Relaxed structures from a DFT study of an extra O atom in amorphous Ta50C25N25

They can include metastable forms, forms that only their symmetry keeps from distorting, and reference structures, such as a clean host or a free molecule. Many lattices were held, and may come from another functional. Learned potentials proposed many of the starting structures, and made any amorphous part.

A cell of the glass with one added O atom (28 C, 28 N, 1 O and 56 Ta atoms), relaxed in r2SCAN:
113
Lattice="11.2137 0.1837 -0.1675 0.1822 11.0135 0.0896 -0.1683 0.0916 11.1235" pbc="T T T"
Ta 6.547 8.268 0.09
C 10.437 11.167 0.092
Ta 6.343 11.108 0.225
Ta 2.704 2.167 0.27
N 0.216 5.889 0.53
N 3.631 4.193 0.59
Ta 9.276 9.551 0.824
Ta 4.269 6.127 0.908
Ta 1.411 10.498 0.949
N 1.219 3.432 0.965
Ta 1.493 7.395 1.04
N 8.82 5.013 1.084
Ta 8.606 1.357 1.227
Ta 5.224 2.87 1.198
N 6.356 6.507 1.452
Ta 4.136 9.491 1.538
C 10.023 2.762 1.681
Ta 10.965 4.699 1.856
Ta 8.668 6.87 1.903
N 7.026 2.568 2.115
N 10.398 8.174 2.079
C 5.052 0.174 2.295
N 2.14 8.925 2.329
Ta 2.722 4.128 2.55
C 9.028 10.697 2.592
N 0.975 0.447 2.679
N 1.487 5.973 2.805
Ta 6.882 9.751 2.79
Ta 3.151 1.134 2.865
Ta 8.495 3.77 2.987
C 4.179 5.619 3.076
N 4.36 2.897 3.186
N 5.021 8.522 3.217
Ta 10.988 1.999 3.357
C 9.766 5.573 3.481
Ta 5.988 6.601 3.475
Ta 3.154 7.464 3.458
N 7.772 7.964 3.517
Ta 5.989 1.63 3.755
Ta 9.528 9.061 3.848
N 0.88 3.459 3.85
Ta 0.111 6.818 3.891
Ta 1.625 9.967 4.088
N 6.931 4.829 4.226
Ta 8.56 0.604 4.347
Ta 4.688 10.128 4.516
C 9.428 2.623 4.713
C 2.761 0.539 4.831
Ta 4.8 4.297 4.839
Ta 8.331 6.375 4.897
N 0.134 8.805 4.945
C 6.725 10.778 4.874
Ta 10.637 4.407 5.159
C 3.132 8.8 5.333
C 5.749 2.568 5.706
Ta 2.057 2.481 5.776
Ta 7.782 3.51 5.759
N 0.46 6.044 5.83
C 6.398 7.093 5.82
N 9.152 8.113 5.77
C 5.385 6.155 6.124
Ta 7.311 9.07 6.066
C 3.227 4.181 6.205
Ta 1.511 7.845 6.267
C 8.893 5.118 6.619
Ta 10.321 9.751 6.588
Ta 6.839 0.954 6.692
Ta 10.162 1.632 6.668
Ta 4.574 8.184 6.766
Ta 2.658 10.546 6.809
C 0.387 3.133 6.94
Ta 10.103 6.811 7.194
Ta 4.571 2.682 7.414
Ta 1.404 4.981 7.423
C 2.858 1.436 7.529
C 8.305 2.251 7.649
Ta 4.178 5.5 7.74
C 1.146 9.368 7.682
C 8.116 10.188 7.663
Ta 7.117 5.949 7.78
N 2.705 7.03 7.906
Ta 9.872 3.916 8.219
N 4.01 9.632 8.167
C 5.537 1.041 8.321
N 5.654 4.215 8.281
N 10.275 8.577 8.422
Ta 1.426 2.365 8.689
Ta 6.088 9.993 8.667
C 10.521 1.856 8.86
N 2.659 4.195 8.852
C 0.023 5.591 8.943
Ta 8.421 8.34 9.018
Ta 0.995 7.619 9.122
Ta 8.639 0.488 9.22
Ta 7.009 3.025 9.181
Ta 3.657 0.468 9.349
Ta 0.318 10.505 9.349
N 8.182 4.679 9.353
Ta 3.838 8.053 9.723
C 5.368 6.706 9.853
C 1.565 0.755 10.263
Ta 9.704 5.878 10.286
C 7.598 9.955 10.304
Ta 1.529 4.793 10.503
N 7.406 1.643 10.566
N 2.453 6.724 10.608
C 4.752 9.782 10.642
N 0.864 8.961 10.712
Ta 6.978 5.703 10.799
N 4.439 1.66 10.879
Ta 10.915 2.267 10.911
O 6.124 3.919 10.943
C 8.446 7.509 10.955

A cell of the glass after its guest was taken out (28 C, 28 N and 56 Ta atoms), relaxed in r2SCAN:
112
Lattice="11.2137 0.1837 -0.1675 0.1822 11.0135 0.0896 -0.1683 0.0916 11.1235" pbc="T T T"
C 10.221 0.211 0.037
Ta 6.99 5.118 0.044
Ta 2.654 2.129 0.23
Ta 6.334 11.054 0.247
N 3.535 4.149 0.536
N 0.16 5.889 0.52
Ta 9.302 9.606 0.836
Ta 4.409 6.014 0.857
Ta 1.424 10.49 0.934
Ta 5.251 3.01 0.953
N 1.185 3.397 0.972
Ta 1.485 7.377 1.014
N 8.838 5.045 1.05
Ta 8.502 1.397 1.332
N 6.484 6.587 1.477
Ta 4.178 9.44 1.493
C 9.986 2.773 1.694
Ta 10.961 4.68 1.853
Ta 8.749 6.908 1.934
N 6.97 2.836 1.998
N 10.492 8.196 2.108
C 5.037 0.114 2.31
N 2.156 8.911 2.281
Ta 2.737 4.14 2.517
C 9.122 10.731 2.634
N 0.988 0.447 2.671
Ta 3.179 1.131 2.799
N 1.509 5.945 2.757
Ta 6.93 9.789 2.797
N 4.345 2.904 3.117
Ta 8.487 3.759 3.056
C 4.211 5.619 3.082
N 5.073 8.526 3.208
Ta 10.967 1.972 3.348
Ta 6.042 6.636 3.429
Ta 3.198 7.463 3.42
C 9.768 5.572 3.474
N 7.774 7.993 3.543
Ta 6.033 1.664 3.566
Ta 9.554 9.072 3.826
N 0.868 3.429 3.863
Ta 0.162 6.824 3.861
Ta 1.665 9.944 4.039
N 6.895 4.904 4.309
Ta 8.56 0.676 4.351
Ta 4.729 10.14 4.496
Ta 4.833 4.257 4.746
C 2.805 0.542 4.776
C 9.451 2.636 4.753
C 6.766 10.788 4.842
Ta 8.363 6.371 4.897
N 0.175 8.811 4.913
Ta 10.644 4.416 5.143
C 3.181 8.777 5.286
C 5.806 2.542 5.593
Ta 1.998 2.442 5.764
Ta 7.781 3.534 5.785
N 0.44 6.068 5.836
N 9.181 8.126 5.762
C 6.413 7.12 5.959
Ta 7.357 9.064 6.097
C 3.234 4.131 6.16
Ta 1.555 7.841 6.239
C 5.525 6.157 6.441
Ta 10.397 9.782 6.528
Ta 6.872 0.946 6.659
Ta 10.144 1.681 6.711
C 8.783 5.212 6.703
Ta 4.542 8.154 6.787
Ta 2.691 10.531 6.752
C 0.334 3.164 6.963
Ta 4.536 2.514 7.236
Ta 10.078 6.848 7.232
Ta 1.359 4.971 7.417
C 2.764 1.405 7.533
C 1.208 9.371 7.641
C 8.249 2.326 7.672
Ta 4.151 5.345 7.709
C 8.169 10.256 7.66
N 2.779 6.989 7.866
C 5.502 0.924 8.226
Ta 9.789 3.986 8.225
Ta 6.983 6.453 8.222
N 3.985 9.617 8.168
N 10.42 8.628 8.343
N 5.285 3.879 8.473
Ta 6.098 9.914 8.643
Ta 1.352 2.355 8.71
C 10.478 1.855 8.879
N 2.525 4.214 8.865
C -0.024 5.635 8.959
Ta 1.079 7.61 9.1
Ta 8.601 8.612 9.079
Ta 6.9 3.04 9.175
Ta 3.645 0.418 9.287
Ta 8.583 0.612 9.256
N 7.969 4.784 9.422
Ta 0.219 10.44 9.359
Ta 3.992 7.894 9.645
C 5.462 6.398 9.963
C 1.527 0.709 10.216
Ta 9.566 5.951 10.318
C 7.551 10.024 10.316
Ta 1.45 4.791 10.508
N 7.256 1.714 10.638
N 2.483 6.714 10.607
C 4.829 9.646 10.628
N 0.808 8.924 10.726
N 4.432 1.681 10.784
Ta 10.872 2.262 10.93
C 8.728 7.737 11.018
Ta 6.506 8.156 11.071

A cell of the glass after its guest was taken out (28 C, 28 N and 56 Ta atoms), relaxed in r2SCAN:
112
Lattice="11.2137 0.1837 -0.1675 0.1822 11.0135 0.0896 -0.1683 0.0916 11.1235" pbc="T T T"
Ta 6.513 8.219 0.058
C 10.407 11.158 0.086
Ta 6.125 0.106 0.16
Ta 2.794 2.201 0.355
Ta 5.726 3.103 0.509
N 0.153 6.005 0.478
Ta 9.213 9.585 0.835
N 1.253 3.487 0.946
N 3.902 3.978 0.893
Ta 1.323 10.485 0.946
N 8.707 5.028 0.985
Ta 4.374 5.986 0.961
Ta 1.588 7.325 1.026
Ta 8.436 1.403 1.374
N 6.395 6.546 1.362
C 9.976 2.772 1.638
Ta 4.157 9.476 1.57
Ta 10.917 4.73 1.705
Ta 8.644 6.856 1.883
N 6.75 2.814 2.126
N 10.357 8.186 2.106
N 2.165 8.921 2.263
C 4.922 0.161 2.396
Ta 2.703 4.12 2.6
C 9.041 10.706 2.615
N 0.959 0.365 2.74
N 1.434 5.917 2.737
Ta 6.835 9.806 2.8
Ta 3.059 1.096 2.945
Ta 8.451 3.781 2.977
C 4.185 5.587 3.157
Ta 10.971 1.998 3.285
N 5.026 8.493 3.255
C 9.776 5.528 3.417
Ta 6.062 6.59 3.392
Ta 3.175 7.433 3.427
N 7.736 8.011 3.529
Ta 5.921 1.652 3.682
N 3.838 2.812 3.773
Ta 9.497 9.07 3.85
N 0.923 3.372 3.851
Ta 0.102 6.81 3.862
Ta 1.605 9.821 4.066
Ta 8.493 0.697 4.327
N 6.894 4.851 4.306
Ta 4.664 10.07 4.589
C 9.472 2.613 4.696
C 6.695 10.83 4.848
C 2.648 0.38 4.867
Ta 4.793 4.296 4.859
Ta 8.333 6.377 4.868
N 0.091 8.775 4.976
Ta 10.637 4.383 5.15
C 3.152 8.706 5.37
Ta 2.242 2.464 5.708
C 5.734 2.564 5.739
Ta 7.795 3.459 5.75
N 0.461 6.037 5.802
C 6.389 7.092 5.844
N 9.115 8.099 5.776
Ta 7.28 9.097 5.988
C 3.285 4.25 6.29
C 5.42 6.188 6.291
Ta 1.493 7.823 6.302
C 8.947 5.098 6.566
Ta 6.798 0.949 6.677
Ta 10.254 1.627 6.653
Ta 10.254 9.71 6.67
C 0.482 3.078 6.871
Ta 4.613 8.197 6.854
Ta 2.615 10.526 6.87
Ta 10.126 6.792 7.198
Ta 1.412 4.953 7.408
C 2.954 1.447 7.491
Ta 4.602 2.733 7.502
C 8.37 2.194 7.589
C 8.076 10.141 7.644
C 1.106 9.332 7.703
Ta 4.196 5.481 7.788
Ta 7.183 5.91 7.76
N 2.715 6.969 7.92
Ta 9.939 3.922 8.192
N 3.957 9.618 8.239
C 5.527 1.017 8.329
N 10.264 8.52 8.52
Ta 1.438 2.337 8.676
N 5.65 4.394 8.684
Ta 6.072 9.986 8.69
C 10.535 1.862 8.868
N 2.682 4.166 8.893
C -0.005 5.599 8.925
Ta 8.34 8.345 9.01
Ta 7.1 3.015 9.082
C 6.049 7.365 9.112
Ta 1.039 7.614 9.146
Ta 8.643 0.498 9.171
Ta 3.619 0.45 9.337
N 8.248 4.638 9.33
Ta 0.321 10.523 9.344
Ta 3.925 7.985 9.773
C 1.567 0.815 10.34
Ta 9.608 5.917 10.277
C 7.561 10.014 10.306
Ta 1.328 4.783 10.362
Ta 6.816 5.606 10.621
N 2.559 6.578 10.628
N 7.24 1.823 10.678
N 1.037 8.96 10.703
C 4.717 9.774 10.678
N 4.453 1.69 10.79
Ta 10.926 2.243 10.908
C 8.475 7.57 10.959

A cell of the glass after its guest was taken out (28 C, 28 N and 56 Ta atoms), relaxed in r2SCAN:
112
Lattice="11.2137 0.1837 -0.1675 0.1822 11.0135 0.0896 -0.1683 0.0916 11.1235" pbc="T T T"
C 10.218 0.202 -0.01
Ta 7.126 5.255 -0.023
Ta 6.275 11.057 0.232
Ta 2.746 2.163 0.285
Ta 5.657 3.008 0.495
N 0.158 5.966 0.519
N 3.824 3.978 0.727
Ta 9.235 9.649 0.848
N 1.224 3.451 0.94
Ta 4.476 5.939 0.851
Ta 1.298 10.501 0.894
N 8.897 5.076 1.022
Ta 1.584 7.345 0.996
Ta 8.402 1.438 1.372
N 6.506 6.623 1.437
Ta 4.218 9.405 1.502
C 9.966 2.773 1.656
Ta 10.952 4.717 1.79
Ta 8.8 6.949 1.957
N 6.782 2.864 2.092
N 10.511 8.263 2.132
N 2.227 8.942 2.191
C 4.953 0.111 2.361
Ta 2.758 4.117 2.528
C 9.093 10.783 2.642
N 0.97 0.379 2.694
N 1.492 5.91 2.722
Ta 6.88 9.809 2.811
Ta 3.102 1.103 2.872
Ta 8.46 3.767 3.035
C 4.232 5.563 3.096
N 5.076 8.484 3.219
Ta 10.949 1.971 3.289
Ta 6.082 6.608 3.374
Ta 3.203 7.415 3.375
C 9.775 5.561 3.463
N 7.755 8.014 3.549
Ta 5.948 1.66 3.625
N 3.924 2.812 3.65
N 0.89 3.378 3.826
Ta 0.166 6.846 3.821
Ta 9.521 9.112 3.836
Ta 1.641 9.819 3.997
N 6.891 4.906 4.333
Ta 8.508 0.719 4.356
Ta 4.708 10.076 4.529
C 9.467 2.644 4.714
C 2.689 0.4 4.788
Ta 4.781 4.258 4.809
Ta 8.366 6.394 4.905
N 0.134 8.804 4.937
C 6.724 10.819 4.857
Ta 10.654 4.421 5.129
C 3.164 8.707 5.28
Ta 2.106 2.473 5.703
C 5.8 2.573 5.666
Ta 7.804 3.529 5.767
N 0.448 6.07 5.8
N 9.149 8.137 5.78
C 6.426 7.09 6.014
Ta 7.302 9.075 6.077
Ta 1.533 7.811 6.247
C 3.265 4.178 6.265
C 8.887 5.181 6.628
C 5.549 6.14 6.555
Ta 10.356 9.783 6.556
Ta 6.851 0.953 6.67
Ta 10.163 1.672 6.709
Ta 4.527 8.118 6.787
Ta 2.644 10.507 6.765
C 0.4 3.125 6.897
Ta 10.127 6.836 7.194
Ta 4.53 2.523 7.316
Ta 1.405 4.969 7.393
C 2.778 1.387 7.502
C 8.279 2.326 7.64
C 1.175 9.342 7.628
C 8.149 10.275 7.655
Ta 4.209 5.329 7.859
N 2.779 6.959 7.874
C 5.46 0.875 8.216
Ta 9.842 3.999 8.192
Ta 6.984 6.585 8.24
N 3.959 9.583 8.15
N 10.44 8.621 8.383
Ta 6.081 9.896 8.626
Ta 1.352 2.355 8.676
N 5.247 3.799 8.689
C 10.48 1.864 8.863
N 2.554 4.206 8.912
C -0.018 5.645 8.929
Ta 7.015 3.163 9.146
Ta 1.084 7.613 9.088
Ta 8.618 8.685 9.073
Ta 3.583 0.359 9.28
Ta 8.545 0.658 9.253
N 8.062 4.878 9.349
Ta 0.237 10.482 9.318
Ta 3.955 7.869 9.66
C 5.446 6.409 9.909
C 1.524 0.781 10.255
Ta 9.598 6.048 10.272
C 7.523 10.066 10.311
Ta 1.285 4.788 10.39
N 7.15 1.794 10.644
N 2.506 6.594 10.605
C 4.796 9.627 10.614
N 4.385 1.575 10.736
N 1 8.947 10.68
Ta 10.89 2.268 10.905
C 8.752 7.801 11.024
Ta 6.495 8.187 11.036

A cell of the glass with one added O atom (28 C, 28 N, 1 O and 56 Ta atoms), relaxed in r2SCAN:
113
Lattice="10.9231 0.0665 -0.241 0.0669 10.9614 -0.185 -0.2429 -0.1852 11.2615" pbc="T T T"
C 10.849 10.877 -0.401
Ta 9.989 6.792 -0.134
C 0.909 8.228 -0.141
Ta 7.956 10.804 -0.138
C 8.751 1.794 0.035
N 8.822 8.813 -0.036
N 5.896 10.302 0.097
Ta 5.206 1.451 0.204
Ta 4.388 4.259 0.335
N 8.221 5.711 0.303
Ta 2.022 6.425 0.447
Ta 4.867 8.134 0.486
N 6.125 3.167 1.027
C 5.621 6.086 1.068
Ta 2.298 9.486 1.204
Ta 10.482 9.238 1.254
Ta 10.502 1.455 1.406
Ta 2.414 2.097 1.425
Ta 7.618 7.573 1.395
C 2.598 4.537 1.741
Ta 7.758 2.121 1.834
C 9.303 3.604 1.751
Ta 0.379 4.527 1.825
C 0.111 6.767 1.942
C 3.195 7.627 1.865
N 4.316 1.167 2.029
Ta 7.244 4.853 2.041
Ta 5.878 10.717 2.164
N 5.981 8.634 2.33
Ta 4.187 5.798 2.605
N 8.922 8.65 2.67
N 0.859 2.642 2.801
C 9.467 4.563 2.814
C 0.391 10.751 2.826
Ta 5.153 2.927 2.983
N 7.522 6.563 3.305
Ta 1.596 7.05 3.339
Ta 8.98 10.687 3.272
Ta 9.6 6.607 3.357
Ta 4.179 8.7 3.564
Ta 3.231 0.835 3.813
C 7.044 3.656 3.897
Ta 2.184 3.921 3.878
N 6.978 10.59 3.885
C 9.133 1.732 3.978
O 5.132 6.808 4.15
N 4.194 4.321 4.18
Ta 7.323 8.496 4.185
Ta 1.381 9.632 4.352
Ta 0.334 1.537 4.555
Ta 7.074 1.635 4.67
N 4.945 1.602 4.797
Ta 8.993 3.774 4.789
C 0.119 7.809 4.941
N 2.69 7.749 4.983
C 3.34 10.271 5.049
Ta 6.875 5.682 5.113
C 9.596 7.986 5.186
C 8.961 9.454 5.252
N 2.314 2.154 5.383
Ta 5.475 10.521 5.378
Ta 3.788 6.035 5.51
N 2.342 4.712 5.91
N 0.381 0.028 6.044
Ta 4.177 3.147 5.982
N 10.412 2.623 6.089
C 7.174 7.449 6.119
Ta 9.3 0.8 6.406
Ta 10.764 9.232 6.436
N 5.349 5.124 6.524
Ta 1.213 6.578 6.464
C 7.165 0.489 6.567
N 8.082 4.675 6.634
Ta 3.438 8.806 6.59
Ta 2.218 0.421 6.786
N 10.786 5.183 6.801
Ta 9.023 6.641 6.945
Ta 1.338 3.375 7.055
Ta 7.554 9.375 7.067
N 5.372 9.273 7.162
N 5.413 2.5 7.424
C 3.139 6.94 7.622
Ta 5.493 7.136 7.56
Ta 9.473 3.525 7.693
N 9.707 10.501 7.898
Ta 6.533 4.081 8.048
C 0.265 7.668 8.088
N 2.8 9.995 8.178
N 1.757 1.718 8.36
Ta 6.572 1.105 8.493
Ta 3.762 2.813 8.845
N 2.033 4.283 8.782
C 7.907 2.696 9
Ta 0.126 5.599 9.092
C 9.204 6.793 9.094
N 7.03 10.088 9.098
Ta 3.311 5.752 9.316
Ta 2.014 8.247 9.339
Ta 10.205 9.018 9.338
Ta 4.889 9.649 9.333
N 4.63 0.846 9.39
Ta 9.506 1.123 9.497
C 4.962 4.345 9.548
Ta 7.557 8.026 9.522
C 5.31 7.539 9.678
Ta 2.488 0.406 9.933
Ta 0.863 2.893 10.094
Ta 6.253 5.763 10.404
C 3.178 9.476 10.727
C 3.028 2.376 10.829
Ta 8.884 3.73 10.775
C 0.047 4.718 11.017
C 0.643 0.732 11.156

A cell of the glass after its guest was taken out (28 C, 28 N and 56 Ta atoms), relaxed in r2SCAN:
112
Lattice="10.9231 0.0665 -0.241 0.0669 10.9614 -0.185 -0.2429 -0.1852 11.2615" pbc="T T T"
Ta 9.927 6.777 -0.107
C 0.944 8.176 -0.096
Ta 8.05 10.766 -0.129
C 10.805 10.805 -0.131
C 8.775 1.769 -0.017
N 8.841 8.78 -0.019
N 5.973 10.378 0.066
Ta 5.1 1.446 0.176
N 8.176 5.648 0.249
C 0.916 0.714 0.277
Ta 4.36 4.257 0.34
Ta 2.022 6.391 0.438
Ta 4.849 8.111 0.467
N 6.082 3.13 0.99
C 5.601 6.081 1.002
Ta 2.256 9.484 1.101
Ta 7.57 7.503 1.373
Ta 10.445 9.146 1.371
Ta 2.332 2.059 1.451
Ta 10.405 1.488 1.561
C 9.265 3.588 1.743
Ta 7.706 2.098 1.782
Ta 0.347 4.549 1.841
C 2.588 4.595 1.775
C 3.148 7.623 1.858
N 4.227 1.108 2.002
Ta 7.185 4.838 2.008
C 0.034 6.786 1.975
Ta 5.814 10.672 2.149
N 5.907 8.617 2.298
Ta 4.219 5.82 2.606
N 8.829 8.582 2.697
N 0.829 2.73 2.831
C 9.41 4.565 2.794
Ta 5.102 2.911 2.941
C 0.278 10.693 2.926
N 7.359 6.536 3.316
Ta 8.902 10.634 3.273
Ta 9.503 6.593 3.381
Ta 1.542 7.014 3.365
Ta 4.057 8.698 3.554
Ta 3.257 0.801 3.842
C 9.133 1.713 3.872
C 6.992 3.637 3.878
Ta 2.224 3.943 3.878
N 6.914 10.563 3.854
N 4.229 4.345 4.143
Ta 7.226 8.464 4.176
Ta 1.303 9.579 4.399
Ta 0.371 1.507 4.502
Ta 7.04 1.627 4.615
Ta 8.953 3.757 4.732
N 4.928 1.634 4.789
C 0.052 7.791 5.034
N 2.616 7.768 4.992
Ta 6.792 5.608 5.073
C 3.289 10.281 5.101
C 9.55 8.017 5.264
C 8.921 9.461 5.268
N 2.327 2.155 5.431
Ta 3.863 6.125 5.356
Ta 5.438 10.525 5.351
N 2.38 4.759 5.881
N 0.321 0.029 6.024
N 10.442 2.692 5.979
Ta 4.269 3.269 5.992
C 7.103 7.419 6.077
Ta 9.253 0.845 6.199
C 7.144 0.472 6.476
N 5.307 5.102 6.545
Ta 1.259 6.597 6.491
N 8.09 4.658 6.59
Ta 3.414 8.823 6.619
Ta 10.745 9.303 6.574
Ta 2.122 0.417 6.779
N 10.779 5.257 6.811
Ta 1.373 3.417 7
Ta 8.906 6.622 6.95
Ta 7.478 9.353 7.003
N 5.34 9.295 7.159
N 5.501 2.492 7.375
Ta 9.516 3.532 7.64
C 3.209 6.945 7.606
Ta 5.498 7.127 7.555
Ta 6.532 4.11 8.028
C 0.396 7.718 8.154
N 2.864 10.034 8.18
N 1.938 1.812 8.318
Ta 6.816 1.131 8.405
N 0.054 10.582 8.607
N 1.937 4.389 8.731
Ta 3.881 2.632 8.91
C 8.017 2.759 8.992
Ta 0.108 5.714 9.086
C 9.197 6.862 9.091
N 7.124 10.131 9.077
Ta 3.315 5.671 9.269
Ta 4.895 9.744 9.32
N 4.981 0.935 9.372
Ta 9.668 1.121 9.422
Ta 2.166 8.186 9.365
Ta 7.577 8.088 9.494
Ta 10.352 9.016 9.493
C 4.962 4.279 9.566
C 5.35 7.619 9.673
Ta 1.936 0.282 9.832
Ta 0.976 3.055 10.045
Ta 6.239 5.773 10.338
C 3.208 9.562 10.712
C 2.93 2.147 10.787
Ta 8.923 3.706 10.772
C 0.024 4.763 11.013

A cell of the glass with one added O atom (28 C, 28 N, 1 O and 56 Ta atoms), relaxed in r2SCAN:
113
Lattice="11.3473 -0.2219 0.231 -0.2221 11.0636 -0.0803 0.2305 -0.0804 10.8568" pbc="T T T"
Ta 1.248 8.043 0.147
Ta 5.785 3.164 0.246
C 4.089 10.52 0.179
N 10.392 0.626 0.289
Ta 10.104 6.567 0.295
C 7.949 2.337 0.464
N 4.726 4.972 0.734
Ta 7.715 8.921 0.843
Ta 2.953 6.037 0.934
Ta 6.601 5.978 0.896
C 0.657 5.97 1.115
Ta 10.548 9.647 1.053
Ta 2.24 10.363 1.209
C 8.649 5.179 1.289
C 3.199 8.202 1.268
N 4.209 2.522 1.496
Ta 8.679 0.635 1.552
Ta 0.288 1.721 1.557
N 5.92 7.88 1.578
N 9.278 8.002 2.076
C 0.823 9.014 2.088
Ta 4.942 9.716 2.122
Ta 10.447 4.236 2.254
Ta 7.623 3.39 2.406
N 7.143 10.366 2.478
N 1.73 0.764 2.657
Ta 4.665 4.236 2.7
C 10.359 -0.036 2.87
Ta 11.06 7.12 2.948
Ta 1.612 4.838 2.987
C 6.49 5.372 2.967
C 3.534 6.118 3.128
N 5.071 0.469 3.219
Ta 3.457 1.589 3.156
N 0.267 3.127 3.247
Ta 8.438 6.133 3.234
Ta 2.543 8.033 3.249
Ta 5.366 7.118 3.578
N 9.064 4.017 3.796
Ta 8.684 9.704 3.764
Ta 0.468 10.4 3.754
N 6.028 2.994 3.944
Ta 6.912 1.002 3.998
N 2.977 3.45 4.045
O 7.565 7.905 4.039
N 1.163 6.57 4.097
Ta 10 1.704 4.233
C 4.258 8.938 4.249
N 9.819 6.676 4.695
Ta 6.603 4.739 5.017
N 0.256 0.95 5.13
Ta 4.673 -0.118 5.21
C 8.624 0.201 5.26
Ta 1.106 2.974 5.312
Ta 2.692 5.627 5.394
C 5.122 8.747 5.445
C 4.696 5.313 5.455
Ta 0.025 7.7 5.512
Ta 4.329 3.02 5.658
Ta 9.502 4.783 5.671
Ta 8.253 7.563 6.003
C 6.15 1.217 6.071
N 10.308 2.853 6.084
N 7.814 3.55 6.083
Ta 2.76 8.988 6.096
C 0.782 9.698 6.055
Ta 10.072 10.242 6.293
Ta 6.927 10.196 6.388
Ta 1.936 0.64 6.462
Ta 8.323 1.728 6.722
C 1.111 4.772 6.684
Ta 5.138 7.011 6.655
N 2.884 7.101 6.689
C 11.343 5.461 6.854
C 6.974 5.855 6.955
C 3.535 10.688 7.058
C 9.94 8.283 7.233
C 8.376 5.811 7.357
N 7.087 8.472 7.538
C 1.059 2.168 7.594
Ta 4.943 1.235 7.82
C 4.754 3.532 7.835
Ta 2.588 3.635 7.872
Ta 6.861 3.905 7.899
Ta 10.869 3.354 8.033
N 7.716 0.195 8.217
Ta 10.155 6.458 8.291
Ta 0.283 9.35 8.361
N 10.263 10.762 8.433
N 8.763 2.847 8.515
Ta 2.713 6.946 8.672
Ta 8.591 9.41 8.675
C 4.871 6.973 8.786
Ta 6.983 6.825 8.898
Ta 3.018 10.087 9.027
N 0.564 7.359 9.192
Ta 0.767 1.028 9.346
Ta 4.718 4.959 9.478
Ta 9.167 1.085 9.585
N 2.616 5.044 9.639
N 10.635 4.795 9.666
N 5.587 1.629 9.781
C 6.935 4.761 9.877
Ta 6.004 10.821 9.885
C 8.794 7.549 9.956
C 1.222 10.059 10.249
C 9.756 8.56 10.339
Ta 8.803 3.954 10.37
Ta 0.912 4.208 10.467
Ta 4.801 8.217 10.547
N 7.947 10.549 10.52
Ta 3.656 1.467 10.747
N 1.762 2.325 10.706

A cell of the glass after its guest was taken out (28 C, 28 N and 56 Ta atoms), relaxed in r2SCAN:
112
Lattice="11.3473 -0.2219 0.231 -0.2221 11.0636 -0.0803 0.2305 -0.0804 10.8568" pbc="T T T"
Ta 1.212 8.044 0.145
Ta 5.775 3.166 0.232
C 4.065 10.529 0.176
N 10.38 0.618 0.307
Ta 10.103 6.477 0.295
C 7.939 2.334 0.459
N 4.718 4.985 0.714
Ta 6.618 5.994 0.857
Ta 2.951 6.053 0.922
Ta 7.647 8.946 0.921
C 0.659 5.952 1.119
Ta 10.516 9.645 1.089
C 3.158 8.21 1.244
Ta 2.209 10.358 1.195
C 8.647 5.18 1.272
N 4.22 2.518 1.498
N 5.834 7.887 1.548
Ta 8.679 0.658 1.58
Ta 0.274 1.72 1.579
C 0.796 9.013 2.086
Ta 4.906 9.743 2.104
Ta 10.425 4.255 2.297
N 9.205 8.086 2.266
Ta 7.624 3.427 2.378
N 7.161 10.37 2.529
N 1.746 0.772 2.643
Ta 4.688 4.254 2.678
C 10.372 -0.039 2.889
C 6.492 5.398 2.926
Ta 1.615 4.841 2.989
Ta 11.094 7.075 2.971
C 3.554 6.125 3.106
N 5.085 0.479 3.208
Ta 3.454 1.606 3.176
N 0.269 3.127 3.248
Ta 8.434 6.254 3.215
Ta 2.526 8.056 3.235
Ta 5.346 7.128 3.513
N 9.025 4.043 3.811
Ta 8.72 9.658 3.75
Ta 0.49 10.4 3.763
N 6.044 3.02 3.945
Ta 6.898 1.029 4.008
N 2.999 3.471 4.042
N 1.21 6.588 4.11
C 4.221 8.939 4.232
Ta 10 1.667 4.265
N 9.837 6.666 4.669
Ta 6.67 4.782 4.991
N 0.258 0.953 5.14
Ta 4.648 -0.101 5.207
C 8.63 0.187 5.276
Ta 1.104 2.987 5.304
C 4.757 5.346 5.443
Ta 2.742 5.614 5.378
C 5.148 8.787 5.375
Ta 0.002 7.699 5.531
Ta 4.384 3.037 5.638
Ta 9.526 4.779 5.673
Ta 8.321 7.512 6.024
C 0.782 9.707 6.035
C 6.151 1.201 6.074
N 10.316 2.851 6.091
N 7.816 3.537 6.071
Ta 2.745 8.998 6.108
Ta 6.927 10.154 6.334
Ta 10.084 10.256 6.309
Ta 1.934 0.654 6.464
Ta 5.191 7.064 6.64
Ta 8.306 1.717 6.734
C 1.141 4.774 6.681
N 2.979 7.11 6.66
C 11.372 5.465 6.862
C 7.001 5.835 6.949
C 3.54 10.682 7.057
C 9.95 8.294 7.269
C 8.4 5.777 7.378
N 7.059 8.456 7.504
C 1.051 2.164 7.612
Ta 4.93 1.24 7.82
C 4.754 3.53 7.821
Ta 2.593 3.625 7.864
Ta 6.857 3.895 7.883
Ta 10.877 3.359 8.032
N 7.714 0.139 8.215
Ta 10.179 6.445 8.292
Ta 0.307 9.339 8.322
N 8.762 2.822 8.515
N 10.262 10.732 8.463
Ta 2.704 6.939 8.641
Ta 8.58 9.378 8.693
C 4.868 6.965 8.76
Ta 6.984 6.812 8.875
Ta 3.011 10.09 9.026
N 0.568 7.364 9.177
Ta 0.769 1.011 9.366
Ta 4.712 4.956 9.462
Ta 9.16 1.053 9.592
N 2.605 5.046 9.617
N 10.645 4.788 9.684
N 5.592 1.622 9.767
C 6.929 4.755 9.859
Ta 6 10.809 9.888
C 8.741 7.514 10.024
C 1.193 10.047 10.239
Ta 8.787 3.93 10.341
C 9.681 8.507 10.448
Ta 0.927 4.202 10.477
Ta 4.774 8.216 10.521
N 7.933 10.536 10.549
Ta 3.663 1.476 10.738
N 1.756 2.316 10.722
